Relaxed structures from a DFT study of the gas-phase ligand exchange GeCl4 + Al(N(CH3)2)3 → GeCl3N(CH3)2 + Al(N(CH3)2)2Cl

They can include metastable forms and fragments. Learned potentials proposed many of the starting structures.

A free molecule (2 C, 3 Cl, 1 Ge, 6 H and 1 N atoms, singlet), relaxed in ωB97X-D3(BJ):
13
pbc="F F F"
C 1.05 -0.169 1.084
H 1.998 0.393 1.088
H 0.585 -0.05 2.073
H 1.284 -1.24 0.932
N 0.179 0.367 0.044
C 0.746 0.264 -1.296
H 0.962 -0.782 -1.587
H 0.06 0.699 -2.037
H 1.689 0.834 -1.335
Ge -1.579 0.026 0.206
Cl -2.232 0.527 2.158
Cl -2.075 -2.028 -0.117
Cl -2.668 1.16 -1.215

The products' complex (1 Al, 6 C, 4 Cl, 1 Ge, 18 H and 3 N atoms, singlet), relaxed in ωB97X-D3(BJ):
33
pbc="F F F"
Cl 2.103 -1.094 3.294
Ge 1.927 0.103 1.444
Cl 1.366 -0.779 -2.477
Cl 3.699 -0.375 0.353
Cl 2.442 1.919 2.588
Al 0.126 -0.22 -0.848
C 1.212 -2.575 0.435
H 1.585 -3.03 1.364
H 0.444 -3.23 -0.007
H 2.036 -2.471 -0.278
N 0.61 -1.254 0.719
C -0.55 -1.452 1.618
H -0.259 -2.045 2.495
H -1.355 -1.968 1.073
H -0.938 -0.491 1.98
C -2.718 0.246 -0.418
H -3.467 -0.569 -0.361
H -2.398 0.462 0.611
H -3.251 1.146 -0.787
N -1.606 -0.107 -1.275
C -2.072 -0.383 -2.626
H -2.799 -1.219 -2.64
H -1.237 -0.652 -3.286
H -2.581 0.498 -3.065
C 1.819 2.125 -0.709
H 1.208 2.683 -1.436
H 2.546 1.516 -1.257
H 2.351 2.838 -0.061
N 0.935 1.261 0.103
C -0.094 2.115 0.74
H -0.786 2.494 -0.028
H 0.377 2.959 1.261
H -0.675 1.55 1.481
